Computed properties of ScCoH6 (R-3m)

ScCoH6 was modelled from LaCoH6 (R-3m; itself a constructed crystal) by replacing La by Sc.

How was it computed?
Structure relaxed by r2SCAN in our DFT code. Also run on that structure: the hybrid HSE06 (VASP). Relaxed separately: PBEsol (VASP).

Computing times, on virtual CPUs of a shared AMD EPYC server
Method | k-points | One run
r2SCAN (our DFT code) | 7×7×7 | 16 s on 1 CPU
PBEsol (VASP) | 7×7×7 | not given
TPSS (VASP) | 7×7×7 | not given
r2SCAN0 (VASP) | 4×4×4 | not given
HSE06 (VASP) | 4×4×4 | not given
RPA@r2SCAN (VASP) | n/a | not given
PBEsol+DMFT (w2dynamics) | 14×14×14 | not given
One run is the wall time to compute the 8-atom cell from scratch, at fixed geometry with those k-points, plus any analysis of its bands, orbitals and charges, which differs between methods. The RPA's time for a cell covers about twenty starts of its program, on the primitive cell and several k-meshes, which count as one run. DMFT's k-points and times are for primitive cells, which can have fewer atoms, and one run covers its bands and all the iterations of its loop.

The properties listed below are for a state with no moment on Co.

Where are the atoms?
Trigonal, R-3m (No. 166, hexagonal axes), with a = 4.077 Å, c = 10.725 Å
H 18h (0.5075, 0.0150, 0.0875)
Co 3b (0, 0, 1/2)
Sc 3a (0, 0, 0)

Co has 6 H at 1.49 Å.

What is known of its stability?
At 0 K, r2SCAN finds a vibration that is very soft or unstable. The RPA's numerical error is about 5 meV per atom in a crystal with a clear gap and 15 in one without, or at times three times that, so it doesn't resolve smaller differences. Its formation energies count from magnetic elements whose own energies can be 0.1 to 0.2 eV per atom off. In RPA@r2SCAN (VASP), at the r2SCAN geometry, this crystal's formation energy from the elements is −0.142 eV/atom.

What does the calculation predict?
Band gap (eV): r2SCAN gives 0.86, HSE06 gives 1.32, PBEsol gives 0.25
Formation energy (eV/atom): r2SCAN gives −0.255, PBEsol gives −0.305
Volume per atom (Å³): r2SCAN gives 6.43, PBEsol gives 6.19
Bulk modulus (GPa): PBEsol gives 100
Harmonic-mean electron mass (m_e): r2SCAN gives 0.895
Harmonic-mean hole mass (m_e): r2SCAN gives 0.23

In r2SCAN the gap is indirect; the valence edge is mainly H s; the conduction edge is mainly Co d and Sc d. GAM in the program VASP disagrees on the formation energy, giving 0.145 eV/atom. r2SCAN0 typically makes a semiconductor's gap 0.7 eV too wide. The hybrid r2SCAN0 in the program VASP disagrees on the band gap, giving 2.32 eV. Dynamical mean-field theory (PBEsol+DMFT in w2dynamics; U = 7.3 eV and J = 0.88 eV on Co d) describes the paramagnet at 600 K. Such results depend on U and J, and a gap is typically 0.6 eV off. The paramagnet is an insulator, whose gap is set by a wide band with few states. It has a gap of about 0.3 eV and no large unscreened d moment.